Relaxed structures from a DFT study of the etch step (*O)2Si(CH3)2 + HF(g) + HF(g) → (*O)SiF(CH3)2 + *OH + HF(g) (HF breaking the Si-O back bond, with a second HF as the proton's relay) on amorphous SiO2 with 4.1 Si-CH3 per nm²

They can include metastable forms, forms that only their symmetry keeps from distorting, and reference structures, such as a clean host or a free molecule. Many lattices were held, and may come from another functional. Learned potentials proposed many of the starting structures, and made any amorphous part.

A slab (6 C, 2 F, 26 H, 54 O and 29 Si atoms), relaxed in r2SCAN+rVV10 with the first 34 atoms held:
117
Lattice="12.0481 0 0 -0.1842 12.0409 0 0 0 25" pbc="T T F"
H 6.495 8.504 6
H 1.397 2.37 6.221
H 5.891 4.253 6.189
H 11.44 11.547 6.235
O 0.269 11.591 6.618
O 0.771 2.226 6.933
O 8.161 3.645 7.092
H 10.633 4.226 7.212
Si 6.606 3.958 7.436
Si 6.571 8.685 7.449
Si 0.771 0.764 7.654
O 7.192 10.182 7.744
H 2.94 4.14 7.884
Si 9.444 3.98 8.027
O 5.941 2.668 8.148
O 7.549 7.546 8.092
O 5.076 8.57 8.086
O 2.237 0.405 8.21
O 6.488 5.182 8.481
O 9.145 0.083 8.704
O 11.695 0.874 8.784
O 9.067 5.368 8.81
O 3.884 10.753 8.875
O 9.703 2.679 8.951
Si 7.654 6.183 8.968
Si 7.948 10.878 9.001
Si 3.326 0.06 9.347
Si 10.2 1.178 9.301
Si 4.285 9.267 9.312
O 8.806 9.659 9.647
O 2.968 8.441 9.835
O 6.863 11.426 10.101
O 5.329 9.28 10.562
O 2.308 11.819 10.685
Si 2.996 4.303 9.334
O 2.988 5.898 9.475
O 4.47 1.164 9.659
Si 5.356 2.519 9.667
O 4.365 3.746 9.987
O 1.776 3.625 10.167
O 7.335 6.455 10.529
Si 2.851 7.029 10.589
O 6.514 2.628 10.812
O 10.328 1.081 10.902
Si 9.222 9.495 11.205
O 1.417 6.819 11.324
O 10.699 10.063 11.44
O 11.706 3.264 11.58
O 4.147 7.025 11.58
Si 1.277 3.334 11.684
O 9.05 7.982 11.717
Si 7.098 11.456 11.713
O 9.016 3.142 11.823
Si 10.436 2.327 11.936
Si 4.983 8.395 11.916
Si 7.568 2.411 12.028
Si 7.713 7.093 11.961
Si 2.027 0.318 12.133
O 7.914 0.842 12.068
O 8.198 10.357 12.096
O 1.978 1.954 12.216
O 0.337 11.863 12.361
O 6.426 7.953 12.514
O 1.646 4.597 12.674
O 5.876 11.217 12.743
Si 1.158 6.157 12.787
O 3.968 9.241 12.849
Si 11.45 10.622 12.756
O 8.096 5.997 13.066
O 0.317 9.364 13.201
O 2.794 11.658 13.248
O 10.731 1.773 13.413
O 11.696 6.208 13.408
O 7.046 2.741 13.534
O 1.932 7.198 13.79
Si 3.382 10.301 13.933
O 10.407 11.203 13.873
H 10.406 4.315 14.181
H 8.94 3.431 14.329
Si 1.153 8.551 14.323
Si 5.989 11.196 14.408
Si 10.301 0.662 14.516
Si 8.556 5.82 14.626
H 7.099 9.086 14.716
H 8.313 10.361 14.713
O 8.735 0.975 14.834
C 9.489 4.245 14.771
O 6.185 0.684 14.915
Si 7.327 1.819 14.894
O 2.263 9.574 14.861
O 4.564 10.652 14.948
Si 11.36 6.612 14.988
O 9.743 6.95 15.031
C 7.312 10.104 15.053
H 6.257 5.498 15.354
O 0.05 8.025 15.383
H 6.77 7.162 15.627
C 7.089 6.118 15.697
H 0.312 0.727 15.842
H 9.752 4.001 15.8
H 0.04 4.357 15.753
C 11.292 0.836 16.049
H 7.293 10.112 16.146
C -0.029 5.362 16.172
H 9.379 7.92 16.221
H 11.132 1.813 16.514
C 7.109 2.761 16.454
H 6.121 3.229 16.458
H 0.978 5.682 16.458
H 7.85 3.522 16.681
H 7.286 5.894 16.747
H 11.014 0.067 16.775
H 11.414 5.32 17.082
F 9.172 8.3 17.086
H 7.118 2.027 17.266
H 9.264 6.893 17.9
F 9.355 5.979 18.121

A slab (6 C, 2 F, 26 H, 54 O and 29 Si atoms), relaxed in r2SCAN+rVV10 with the first 34 atoms held:
117
Lattice="12.0481 0 0 -0.1842 12.0409 0 0 0 25" pbc="T T F"
H 6.495 8.504 6
H 1.397 2.37 6.221
H 5.891 4.253 6.189
H 11.44 11.547 6.235
O 0.269 11.591 6.618
O 0.771 2.226 6.933
O 8.161 3.645 7.092
H 10.633 4.226 7.212
Si 6.606 3.958 7.436
Si 6.571 8.685 7.449
Si 0.771 0.764 7.654
O 7.192 10.182 7.744
H 2.94 4.14 7.884
Si 9.444 3.98 8.027
O 5.941 2.668 8.148
O 7.549 7.546 8.092
O 5.076 8.57 8.086
O 2.237 0.405 8.21
O 6.488 5.182 8.481
O 9.145 0.083 8.704
O 11.695 0.874 8.784
O 9.067 5.368 8.81
O 3.884 10.753 8.875
O 9.703 2.679 8.951
Si 7.654 6.183 8.968
Si 7.948 10.878 9.001
Si 3.326 0.06 9.347
Si 10.2 1.178 9.301
Si 4.285 9.267 9.312
O 8.806 9.659 9.647
O 2.968 8.441 9.835
O 6.863 11.426 10.101
O 5.329 9.28 10.562
O 2.308 11.819 10.685
Si 2.999 4.305 9.333
O 2.993 5.9 9.473
O 4.466 1.165 9.657
Si 5.353 2.517 9.663
O 4.366 3.745 9.988
O 1.778 3.634 10.168
O 7.358 6.444 10.537
Si 2.858 7.03 10.589
O 6.51 2.611 10.805
O 10.332 1.082 10.902
Si 9.222 9.487 11.202
O 1.417 6.82 11.318
O 10.693 10.08 11.43
O 11.7 3.269 11.563
O 4.15 7.023 11.582
Si 1.269 3.335 11.679
O 9.071 7.976 11.706
Si 7.101 11.448 11.714
O 9.004 3.137 11.801
Si 10.429 2.337 11.926
Si 5.001 8.387 11.915
Si 7.563 2.396 12.017
Si 7.746 7.066 11.985
Si 2.029 0.322 12.131
O 7.927 0.831 12.067
O 8.193 10.343 12.098
O 1.978 1.96 12.214
O 0.335 11.881 12.36
O 6.445 7.95 12.502
O 1.621 4.598 12.679
Si 11.44 10.642 12.742
O 5.878 11.221 12.747
Si 1.14 6.157 12.774
O 3.982 9.231 12.855
O 8.148 6.021 13.112
O 0.311 9.382 13.187
O 2.791 11.651 13.243
O 10.727 1.802 13.41
O 11.663 6.216 13.377
O 7.026 2.718 13.518
O 1.899 7.193 13.791
Si 3.387 10.296 13.928
O 10.399 11.222 13.862
H 8.85 3.561 14.11
H 10.259 4.497 14.09
Si 1.139 8.562 14.305
H 5.891 5.542 14.397
Si 5.992 11.194 14.411
Si 10.309 0.684 14.509
C 9.379 4.289 14.702
H 7.105 9.078 14.728
H 8.312 10.363 14.705
Si 8.31 5.795 14.796
O 9.657 7.135 14.846
O 6.206 0.675 14.933
O 8.751 1.004 14.856
Si 7.33 1.83 14.893
Si 11.293 6.652 14.921
O 2.259 9.568 14.853
O 4.561 10.656 14.949
C 7.316 10.1 15.056
C 6.495 6.011 15.177
H 6.249 7.08 15.161
O 0.009 8.038 15.348
H 9.476 7.795 15.577
H 9.682 3.856 15.65
H 0.357 0.732 15.769
H 11.921 4.415 15.772
C 11.345 0.837 16.017
H 7.305 10.117 16.149
C 11.758 5.407 16.195
H 6.216 5.63 16.158
C 7.076 2.786 16.438
H 6.046 3.154 16.445
H 11.203 1.806 16.503
H 7.739 3.625 16.631
H 0.643 5.751 16.649
F 8.583 5.934 16.632
H 11.095 0.056 16.741
H 11.005 5.33 16.981
H 8.772 7.252 17.114
F 9.045 8.2 17.09
H 7.169 2.078 17.267

A slab (6 C, 2 F, 26 H, 54 O and 29 Si atoms), relaxed in r2SCAN+rVV10 with the first 34 atoms held:
117
Lattice="12.0481 0 0 -0.1842 12.0409 0 0 0 25" pbc="T T F"
H 6.495 8.504 6
H 1.397 2.37 6.221
H 5.891 4.253 6.189
H 11.44 11.547 6.235
O 0.269 11.591 6.618
O 0.771 2.226 6.933
O 8.161 3.645 7.092
H 10.633 4.226 7.212
Si 6.606 3.958 7.436
Si 6.571 8.685 7.449
Si 0.771 0.764 7.654
O 7.192 10.182 7.744
H 2.94 4.14 7.884
Si 9.444 3.98 8.027
O 5.941 2.668 8.148
O 7.549 7.546 8.092
O 5.076 8.57 8.086
O 2.237 0.405 8.21
O 6.488 5.182 8.481
O 9.145 0.083 8.704
O 11.695 0.874 8.784
O 9.067 5.368 8.81
O 3.884 10.753 8.875
O 9.703 2.679 8.951
Si 7.654 6.183 8.968
Si 7.948 10.878 9.001
Si 3.326 0.06 9.347
Si 10.2 1.178 9.301
Si 4.285 9.267 9.312
O 8.806 9.659 9.647
O 2.968 8.441 9.835
O 6.863 11.426 10.101
O 5.329 9.28 10.562
O 2.308 11.819 10.685
Si 3.011 4.296 9.332
O 3.005 5.892 9.464
O 4.473 1.166 9.663
Si 5.37 2.518 9.683
O 4.382 3.751 9.991
O 1.801 3.6 10.163
O 7.277 6.455 10.514
Si 2.844 7.022 10.575
O 10.305 1.066 10.905
O 6.494 2.634 10.88
Si 9.193 9.432 11.216
O 1.399 6.798 11.278
O 11.697 3.25 11.522
O 10.699 9.904 11.492
O 4.128 7.034 11.582
Si 1.262 3.313 11.666
O 8.953 7.925 11.742
Si 7.098 11.451 11.706
O 9.022 3.15 11.78
Si 10.431 2.332 11.917
Si 4.928 8.429 11.912
Si 7.588 7.079 11.969
Si 1.983 0.284 12.129
O 7.866 0.844 12.132
Si 7.59 2.429 12.076
O 8.219 10.372 12.086
O 1.919 1.92 12.223
O 0.305 11.772 12.305
O 6.368 8.03 12.513
O 1.613 4.579 12.655
Si 1.13 6.144 12.743
O 5.838 11.152 12.668
O 3.888 9.26 12.824
Si 11.445 10.533 12.778
O 7.679 5.933 13.1
O 11.659 6.244 13.312
O 0.304 9.315 13.329
O 2.711 11.637 13.286
O 10.717 1.808 13.409
O 7.245 2.809 13.638
H 5.135 4.173 13.612
O 1.963 7.145 13.736
H 4.519 5.819 13.823
O 10.414 11.188 13.862
Si 3.339 10.288 13.953
C 5.161 5.048 14.261
Si 5.963 11.203 14.324
Si 1.193 8.451 14.379
Si 10.367 0.652 14.498
Si 6.857 5.73 14.505
H 8.309 10.484 14.637
O 6.185 0.721 14.713
O 9.74 7.391 14.692
H 7.154 9.162 14.678
Si 11.184 6.665 14.843
O 8.813 0.925 14.889
Si 7.405 1.753 14.918
O 2.294 9.495 14.915
O 4.553 10.675 14.918
C 7.325 10.19 14.991
H 4.725 4.772 15.227
F 6.535 7.199 15.178
H 10.822 4.305 15.425
H 8.562 4.208 15.461
O 0.18 7.8 15.455
H 9.42 7.873 15.469
H 0.456 0.71 15.686
C 7.977 5.062 15.793
C 11.314 5.159 15.896
C 11.452 0.829 15.968
H 0.329 4.914 16.003
H 8.672 5.854 16.055
H 7.309 10.234 16.084
H 11.338 1.811 16.435
H 7.493 7.788 16.408
H 11.221 0.066 16.716
C 7.168 2.313 16.658
H 7.427 4.802 16.695
H 6.294 2.952 16.795
H 10.899 5.296 16.898
F 8.211 8.017 16.975
H 8.033 2.774 17.129
H 6.961 1.371 17.178

A slab (6 C, 2 F, 26 H, 54 O and 29 Si atoms), relaxed in r2SCAN+rVV10 with the first 34 atoms held:
117
Lattice="12.0481 0 0 -0.1842 12.0409 0 0 0 25" pbc="T T F"
H 6.495 8.504 6
H 1.397 2.37 6.221
H 5.891 4.253 6.189
H 11.44 11.547 6.235
O 0.269 11.591 6.618
O 0.771 2.226 6.933
O 8.161 3.645 7.092
H 10.633 4.226 7.212
Si 6.606 3.958 7.436
Si 6.571 8.685 7.449
Si 0.771 0.764 7.654
O 7.192 10.182 7.744
H 2.94 4.14 7.884
Si 9.444 3.98 8.027
O 5.941 2.668 8.148
O 7.549 7.546 8.092
O 5.076 8.57 8.086
O 2.237 0.405 8.21
O 6.488 5.182 8.481
O 9.145 0.083 8.704
O 11.695 0.874 8.784
O 9.067 5.368 8.81
O 3.884 10.753 8.875
O 9.703 2.679 8.951
Si 7.654 6.183 8.968
Si 7.948 10.878 9.001
Si 3.326 0.06 9.347
Si 10.2 1.178 9.301
Si 4.285 9.267 9.312
O 8.806 9.659 9.647
O 2.968 8.441 9.835
O 6.863 11.426 10.101
O 5.329 9.28 10.562
O 2.308 11.819 10.685
Si 2.997 4.303 9.334
O 2.989 5.898 9.478
O 4.47 1.164 9.659
Si 5.357 2.519 9.668
O 4.366 3.745 9.987
O 1.777 3.626 10.168
O 7.332 6.458 10.526
Si 2.852 7.03 10.592
O 6.514 2.626 10.815
O 10.328 1.08 10.902
Si 9.224 9.494 11.203
O 1.418 6.821 11.328
O 10.702 10.06 11.433
O 11.706 3.265 11.578
O 4.148 7.026 11.584
Si 1.276 3.335 11.684
O 9.051 7.981 11.715
Si 7.1 11.455 11.714
O 9.017 3.141 11.822
Si 10.438 2.326 11.936
Si 4.984 8.397 11.917
Si 7.57 2.409 12.03
Si 7.713 7.093 11.958
Si 2.027 0.32 12.132
O 7.917 0.84 12.069
O 8.199 10.355 12.096
O 1.978 1.956 12.216
O 0.337 11.866 12.357
O 6.428 7.953 12.514
O 1.641 4.598 12.676
Si 11.453 10.62 12.747
O 5.878 11.218 12.744
Si 1.155 6.158 12.791
O 3.97 9.243 12.851
O 8.099 5.99 13.054
O 0.326 9.366 13.189
O 2.792 11.66 13.248
O 10.735 1.772 13.411
O 11.692 6.211 13.409
O 7.054 2.737 13.54
O 1.928 7.196 13.797
Si 3.382 10.304 13.935
O 10.407 11.197 13.862
H 10.414 4.318 14.178
H 8.952 3.428 14.32
Si 1.151 8.554 14.321
Si 5.991 11.197 14.409
Si 10.314 0.655 14.512
Si 8.552 5.813 14.615
H 7.099 9.083 14.721
H 8.313 10.358 14.715
O 8.751 0.972 14.844
C 9.496 4.244 14.765
O 6.198 0.683 14.92
Si 7.343 1.816 14.899
O 2.261 9.577 14.862
O 4.562 10.66 14.949
Si 11.349 6.622 14.986
O 9.729 6.953 15.023
C 7.311 10.102 15.055
H 6.258 5.444 15.327
O 0.036 8.039 15.374
H 6.725 7.124 15.577
C 7.07 6.091 15.671
H 0.35 0.699 15.791
H 9.756 4 15.795
H 0.028 4.375 15.772
C 11.336 0.81 16.028
H 7.292 10.113 16.149
C -0.045 5.382 16.183
H 9.36 7.933 16.205
H 11.193 1.781 16.509
C 7.13 2.756 16.461
H 6.124 3.184 16.489
H 0.959 5.706 16.472
H 7.845 3.546 16.668
H 7.261 5.891 16.727
H 11.074 0.032 16.751
H 11.392 5.347 17.089
F 9.154 8.322 17.066
H 7.189 2.026 17.275
H 9.23 6.918 17.887
F 9.313 6.004 18.111

A slab (6 C, 2 F, 26 H, 54 O and 29 Si atoms), relaxed in r2SCAN+rVV10 with the first 34 atoms held:
117
Lattice="12.0481 0 0 -0.1842 12.0409 0 0 0 25" pbc="T T F"
H 6.495 8.504 6
H 1.397 2.37 6.221
H 5.891 4.253 6.189
H 11.44 11.547 6.235
O 0.269 11.591 6.618
O 0.771 2.226 6.933
O 8.161 3.645 7.092
H 10.633 4.226 7.212
Si 6.606 3.958 7.436
Si 6.571 8.685 7.449
Si 0.771 0.764 7.654
O 7.192 10.182 7.744
H 2.94 4.14 7.884
Si 9.444 3.98 8.027
O 5.941 2.668 8.148
O 7.549 7.546 8.092
O 5.076 8.57 8.086
O 2.237 0.405 8.21
O 6.488 5.182 8.481
O 9.145 0.083 8.704
O 11.695 0.874 8.784
O 9.067 5.368 8.81
O 3.884 10.753 8.875
O 9.703 2.679 8.951
Si 7.654 6.183 8.968
Si 7.948 10.878 9.001
Si 3.326 0.06 9.347
Si 10.2 1.178 9.301
Si 4.285 9.267 9.312
O 8.806 9.659 9.647
O 2.968 8.441 9.835
O 6.863 11.426 10.101
O 5.329 9.28 10.562
O 2.308 11.819 10.685
Si 2.997 4.306 9.335
O 2.984 5.9 9.481
O 4.468 1.166 9.658
Si 5.356 2.52 9.667
O 4.367 3.748 9.986
O 1.779 3.629 10.17
O 7.339 6.455 10.53
Si 2.846 7.032 10.596
O 6.513 2.625 10.813
O 10.331 1.081 10.902
Si 9.229 9.496 11.202
O 1.413 6.82 11.337
O 10.706 10.067 11.429
O 11.707 3.269 11.576
O 4.145 7.028 11.585
Si 1.277 3.338 11.686
O 9.058 7.983 11.713
Si 7.103 11.454 11.713
O 9.017 3.141 11.815
Si 10.44 2.33 11.932
Si 4.987 8.395 11.917
Si 7.57 2.408 12.026
Si 7.722 7.094 11.96
Si 2.033 0.323 12.133
O 7.918 0.84 12.069
O 8.204 10.356 12.095
O 1.98 1.959 12.216
O 0.344 11.868 12.365
O 6.431 7.95 12.512
O 1.642 4.598 12.683
Si 11.453 10.625 12.747
O 5.885 11.212 12.747
Si 1.155 6.159 12.803
O 3.976 9.244 12.852
O 8.119 6.001 13.064
O 0.322 9.366 13.188
O 2.807 11.668 13.244
O 10.738 1.774 13.407
O 7.055 2.74 13.535
O 11.701 6.199 13.451
O 1.936 7.205 13.795
Si 3.393 10.31 13.932
O 10.403 11.201 13.858
H 8.973 3.452 14.213
H 10.47 4.3 14.275
Si 1.158 8.563 14.317
Si 6.002 11.195 14.412
Si 10.317 0.66 14.51
Si 8.568 5.804 14.623
H 7.106 9.08 14.733
H 8.323 10.352 14.716
C 9.494 4.22 14.759
O 6.209 0.682 14.916
O 8.758 0.985 14.852
Si 7.345 1.825 14.898
O 2.266 9.589 14.855
O 4.573 10.658 14.949
Si 11.36 6.629 15.025
O 9.738 6.942 15.063
C 7.323 10.1 15.062
H 6.258 5.459 15.296
O 0.054 8.049 15.381
H 6.755 7.122 15.602
C 7.078 6.078 15.671
H 0.357 0.652 15.781
H 9.643 3.903 15.79
H 0.834 4.908 15.844
C 11.348 0.804 16.02
H 7.307 10.117 16.156
C -0.032 5.431 16.265
H 9.361 7.746 16.367
H 11.242 1.785 16.489
C 7.103 2.762 16.458
H 6.094 3.184 16.464
H 11.311 4.689 16.627
H 7.807 3.556 16.689
H 7.243 5.842 16.722
H 11.064 0.045 16.755
H 0.319 6.003 17.128
H 7.147 2.029 17.27
F 9.169 8.013 17.275
H 9.218 6.51 17.933
F 9.266 5.576 18.066

A slab (6 C, 2 F, 26 H, 54 O and 29 Si atoms), relaxed in r2SCAN+rVV10 with the first 34 atoms held:
117
Lattice="12.0481 0 0 -0.1842 12.0409 0 0 0 25" pbc="T T F"
H 6.495 8.504 6
H 1.397 2.37 6.221
H 5.891 4.253 6.189
H 11.44 11.547 6.235
O 0.269 11.591 6.618
O 0.771 2.226 6.933
O 8.161 3.645 7.092
H 10.633 4.226 7.212
Si 6.606 3.958 7.436
Si 6.571 8.685 7.449
Si 0.771 0.764 7.654
O 7.192 10.182 7.744
H 2.94 4.14 7.884
Si 9.444 3.98 8.027
O 5.941 2.668 8.148
O 7.549 7.546 8.092
O 5.076 8.57 8.086
O 2.237 0.405 8.21
O 6.488 5.182 8.481
O 9.145 0.083 8.704
O 11.695 0.874 8.784
O 9.067 5.368 8.81
O 3.884 10.753 8.875
O 9.703 2.679 8.951
Si 7.654 6.183 8.968
Si 7.948 10.878 9.001
Si 3.326 0.06 9.347
Si 10.2 1.178 9.301
Si 4.285 9.267 9.312
O 8.806 9.659 9.647
O 2.968 8.441 9.835
O 6.863 11.426 10.101
O 5.329 9.28 10.562
O 2.308 11.819 10.685
Si 3.001 4.305 9.336
O 2.996 5.901 9.48
O 4.472 1.161 9.657
Si 5.358 2.515 9.669
O 4.37 3.742 9.987
O 1.778 3.635 10.169
O 7.332 6.463 10.53
Si 2.848 7.031 10.594
O 6.52 2.604 10.815
O 10.337 1.084 10.901
Si 9.226 9.483 11.204
O 1.419 6.821 11.336
O 10.705 10.045 11.428
O 11.711 3.275 11.586
O 4.136 7.044 11.589
Si 1.284 3.346 11.689
O 9.049 7.968 11.738
Si 7.103 11.445 11.713
O 9.019 3.137 11.812
Si 10.446 2.331 11.934
Si 4.963 8.412 11.919
Si 7.58 2.386 12.025
Si 7.687 7.12 11.956
Si 2.028 0.33 12.129
O 7.939 0.822 12.066
O 8.197 10.338 12.094
O 1.981 1.963 12.21
O 0.334 11.875 12.342
O 6.415 7.986 12.513
O 1.659 4.603 12.68
Si 11.468 10.617 12.732
O 5.884 11.216 12.748
F 5.562 4.91 12.84
Si 1.176 6.162 12.806
O 3.954 9.267 12.846
H 6.457 5.174 13.033
O 7.95 5.98 13.089
O 0.362 9.374 13.156
O 2.789 11.678 13.252
O 10.733 1.772 13.409
O 11.719 6.213 13.429
O 7.087 2.708 13.544
O 1.951 7.212 13.8
Si 3.377 10.323 13.938
O 10.42 11.186 13.851
H 4.807 4.15 14.089
H 10.396 4.352 14.117
H 8.921 3.469 14.26
Si 1.165 8.568 14.309
Si 5.997 11.188 14.413
Si 10.328 0.642 14.502
Si 8.563 5.854 14.642
C 9.487 4.264 14.714
H 7.099 9.065 14.742
H 8.316 10.333 14.709
O 6.217 0.667 14.935
O 8.768 0.946 14.853
Si 7.362 1.795 14.911
F 4.443 3.811 14.887
O 9.71 6.995 14.933
O 2.261 9.597 14.868
O 4.566 10.659 14.949
Si 11.309 6.682 14.977
C 7.315 10.088 15.058
O 0.034 8.08 15.354
H 6.33 5.386 15.605
H 9.768 3.974 15.726
H 6.726 7.106 15.655
H 0.372 0.694 15.771
C 7.138 6.101 15.785
H -0.061 4.446 15.862
C 11.358 0.798 16.013
C 11.907 5.466 16.238
H 7.299 10.119 16.152
H 11.214 1.768 16.496
C 7.166 2.734 16.474
H 6.159 3.158 16.496
H 0.854 5.784 16.56
H 11.105 0.018 16.736
H 7.888 3.523 16.665
H 7.446 6.003 16.829
H 11.267 5.455 17.126
H 7.237 2.003 17.287

A slab (6 C, 2 F, 26 H, 54 O and 29 Si atoms), relaxed in r2SCAN+rVV10 with the first 34 atoms held:
117
Lattice="12.0481 0 0 -0.1842 12.0409 0 0 0 25" pbc="T T F"
H 6.495 8.504 6
H 1.397 2.37 6.221
H 5.891 4.253 6.189
H 11.44 11.547 6.235
O 0.269 11.591 6.618
O 0.771 2.226 6.933
O 8.161 3.645 7.092
H 10.633 4.226 7.212
Si 6.606 3.958 7.436
Si 6.571 8.685 7.449
Si 0.771 0.764 7.654
O 7.192 10.182 7.744
H 2.94 4.14 7.884
Si 9.444 3.98 8.027
O 5.941 2.668 8.148
O 7.549 7.546 8.092
O 5.076 8.57 8.086
O 2.237 0.405 8.21
O 6.488 5.182 8.481
O 9.145 0.083 8.704
O 11.695 0.874 8.784
O 9.067 5.368 8.81
O 3.884 10.753 8.875
O 9.703 2.679 8.951
Si 7.654 6.183 8.968
Si 7.948 10.878 9.001
Si 3.326 0.06 9.347
Si 10.2 1.178 9.301
Si 4.285 9.267 9.312
O 8.806 9.659 9.647
O 2.968 8.441 9.835
O 6.863 11.426 10.101
O 5.329 9.28 10.562
O 2.308 11.819 10.685
Si 2.997 4.303 9.334
O 2.985 5.898 9.478
O 4.469 1.165 9.659
Si 5.357 2.519 9.668
O 4.368 3.748 9.987
O 1.779 3.624 10.168
O 7.334 6.454 10.529
Si 2.849 7.03 10.592
O 6.514 2.626 10.816
O 10.33 1.08 10.902
Si 9.224 9.492 11.204
O 1.416 6.821 11.332
O 10.703 10.055 11.435
O 11.707 3.266 11.576
O 4.146 7.027 11.582
Si 1.278 3.334 11.684
O 9.05 7.98 11.717
Si 7.101 11.455 11.713
O 9.018 3.141 11.821
Si 10.439 2.327 11.934
Si 4.982 8.396 11.916
Si 7.571 2.408 12.03
Si 7.712 7.092 11.961
Si 2.028 0.318 12.133
O 7.918 0.84 12.068
O 8.201 10.356 12.095
O 1.976 1.954 12.217
O 0.339 11.86 12.357
O 6.425 7.953 12.513
O 1.646 4.596 12.677
Si 11.454 10.616 12.75
O 5.88 11.216 12.744
Si 1.161 6.156 12.795
O 3.969 9.244 12.85
O 8.094 5.998 13.068
O 0.325 9.36 13.194
O 2.795 11.661 13.248
O 10.74 1.771 13.409
O 11.702 6.204 13.426
O 7.058 2.736 13.541
O 1.936 7.197 13.797
Si 3.385 10.305 13.934
O 10.409 11.195 13.864
H 10.422 4.324 14.173
H 8.96 3.432 14.308
Si 1.156 8.552 14.324
Si 5.995 11.193 14.409
Si 10.321 0.655 14.511
Si 8.56 5.815 14.625
H 7.098 9.076 14.703
H 8.315 10.348 14.713
O 8.758 0.972 14.845
C 9.504 4.244 14.759
O 6.208 0.678 14.922
Si 7.349 1.815 14.9
O 2.265 9.578 14.861
O 4.566 10.659 14.948
Si 11.357 6.619 15
O 9.738 6.953 15.034
C 7.313 10.09 15.049
H 6.264 5.469 15.352
O 0.051 8.033 15.384
H 6.767 7.133 15.643
C 7.093 6.09 15.703
H 0.36 0.697 15.786
H 9.765 3.991 15.786
H 0.046 4.379 15.794
C 11.346 0.814 16.024
H 7.291 10.091 16.142
C -0.057 5.381 16.212
H 9.375 7.907 16.242
H 11.208 1.787 16.501
C 7.137 2.754 16.462
H 6.142 3.207 16.479
H 0.931 5.717 16.541
H 7.869 3.526 16.679
H 7.292 5.856 16.75
H 11.083 0.04 16.751
H 11.348 5.327 17.094
F 9.18 8.28 17.112
H 7.168 2.021 17.274
H 9.232 6.87 17.923
F 9.296 5.954 18.151

A slab (6 C, 1 F, 25 H, 54 O and 29 Si atoms), relaxed in r2SCAN+rVV10 with the first 34 atoms held:
115
Lattice="12.0481 0 0 -0.1842 12.0409 0 0 0 25" pbc="T T F"
H 6.495 8.504 6
H 1.397 2.37 6.221
H 5.891 4.253 6.189
H 11.44 11.547 6.235
O 0.269 11.591 6.618
O 0.771 2.226 6.933
O 8.161 3.645 7.092
H 10.633 4.226 7.212
Si 6.606 3.958 7.436
Si 6.571 8.685 7.449
Si 0.771 0.764 7.654
O 7.192 10.182 7.744
H 2.94 4.14 7.884
Si 9.444 3.98 8.027
O 5.941 2.668 8.148
O 7.549 7.546 8.092
O 5.076 8.57 8.086
O 2.237 0.405 8.21
O 6.488 5.182 8.481
O 9.145 0.083 8.704
O 11.695 0.874 8.784
O 9.067 5.368 8.81
O 3.884 10.753 8.875
O 9.703 2.679 8.951
Si 7.654 6.183 8.968
Si 7.948 10.878 9.001
Si 3.326 0.06 9.347
Si 10.2 1.178 9.301
Si 4.285 9.267 9.312
O 8.806 9.659 9.647
O 2.968 8.441 9.835
O 6.863 11.426 10.101
O 5.329 9.28 10.562
O 2.308 11.819 10.685
Si 3.024 4.299 9.329
O 3.023 5.893 9.471
O 4.472 1.163 9.66
Si 5.366 2.513 9.665
O 4.389 3.747 9.993
O 1.812 3.592 10.146
O 7.281 6.485 10.496
Si 2.84 7.025 10.577
O 6.545 2.62 10.788
O 10.349 1.108 10.904
Si 9.162 9.457 11.227
O 1.379 6.789 11.255
O 11.724 3.304 11.523
O 10.646 9.986 11.521
O 4.105 7.048 11.604
Si 1.293 3.323 11.658
O 8.984 7.942 11.746
Si 7.098 11.504 11.714
O 9.052 3.21 11.784
Si 10.465 2.375 11.911
Si 4.973 8.399 11.926
O 7.99 0.872 12.033
Si 7.615 2.438 11.992
Si 7.647 7.038 11.965
Si 1.979 0.286 12.125
O 8.126 10.336 12.101
O 1.925 1.922 12.215
O 0.298 11.794 12.325
O 6.396 7.922 12.541
O 1.68 4.587 12.635
Si 1.14 6.133 12.726
O 5.855 11.407 12.748
H 8.594 5.221 12.847
Si 11.398 10.593 12.812
O 4.032 9.285 12.893
O 7.884 5.85 13.02
O 2.707 11.619 13.259
O 10.753 1.871 13.41
O 11.682 6.143 13.359
O 0.205 9.352 13.397
O 7.134 2.819 13.487
O 1.935 7.19 13.687
O 10.367 11.274 13.88
Si 3.365 10.307 13.963
Si 1.151 8.463 14.373
Si 5.937 11.391 14.416
Si 10.331 0.744 14.506
H 7.075 9.278 14.609
O 8.777 1.062 14.839
H 8.253 10.573 14.763
Si 7.408 1.963 14.872
O 2.291 9.49 14.878
O 6.215 0.868 14.972
Si 11.416 6.369 14.987
C 7.245 10.269 15.034
O 4.51 10.831 14.951
H 6.91 7.31 15.1
O 9.837 6.59 15.232
H 11.555 4.001 15.526
O 0.169 7.749 15.45
H 0.378 0.832 15.768
H 1.077 4.777 15.763
C -0.001 4.904 15.901
C 11.362 0.893 16.016
H 6.814 5.826 16.022
C 7.118 6.873 16.076
H 7.167 10.195 16.122
H 8.212 3.838 16.229
C 7.417 3.093 16.308
H 6.463 3.619 16.388
H 11.189 1.839 16.535
Si 8.9 6.989 16.521
H 9.481 9.381 16.496
H 11.137 0.081 16.714
H 6.494 7.374 16.822
H 11.843 4.986 16.971
H 7.574 2.533 17.234
C 9.476 8.587 17.247
F 9.19 5.859 17.631
H 10.497 8.478 17.623
H 8.837 8.901 18.077
